Hexagonal Cs4SnPBr3 from first principles

This crystal was modelled from Cs4SnPI3 (P-6m2; itself a randomly generated crystal) by replacing I by Br.

Structure relaxed by PBE in the program GPAW. Relaxed separately: the machine-learned potential PET-MAD-S 1.6 and PBEsol (VASP).

Computing times, on virtual CPUs of a shared server
Method | k-points | One run
PBE (GPAW) | 3×3×6 | 3.6 min on 2 CPUs
PBEsol (VASP) | 3×3×6 | not given
r2SCAN+rVV10 (VASP) | 3×3×6 | not given
HSE06 (VASP) | 2×2×4 | not given
PET-MAD-S 1.6 | n/a | under 1 s on 1 CPU
One run is the wall time to compute the 9-atom cell from scratch, at fixed geometry with those k-points, plus any analysis of its bands, orbitals and charges, which differs between methods.

The density of states is a broadened average over interpolated bands, and can be 20% or more from the value at the Fermi level itself. The orbitals' densities at the program's own Fermi level add up to more than the PBE density of states. Two such values in three are over 10% too low, and some by half. The formation energy's elemental references include the Br2 molecule and orthorhombic P.

Property | PBE | PET-MAD-S 1.6 | PBEsol
Formation energy (eV/atom) | −1.170 | −1.320 | −1.155
Volume per atom (Å³) | 52.06 | 50.71 | 47.97
Density of states at E_F (states/eV per atom) | 0.20 | n/a | 0.20

It has no band gap in PBE, and the states at the Fermi level are mainly Sn p.

At 0 K, PET-MAD-S 1.6 finds it unstable, with imaginary vibration at the zone centre (down to 69i cm⁻¹).

data_Cs4SnPBr3
_symmetry_space_group_name_H-M 'P-6m2'
_symmetry_Int_Tables_number 187
_cell_length_a 10.555
_cell_length_b 10.555
_cell_length_c 4.856
_cell_angle_alpha 90
_cell_angle_beta 90
_cell_angle_gamma 120
loop_
_atom_site_label
_atom_site_fract_x
_atom_site_fract_y
_atom_site_fract_z
P1 0 0 0.5
Sn1 0 0 0
Br1 0.0018 0.5009 0
Cs1 0.1921 0.3841 0.5
Cs2 0.6667 0.3333 0.5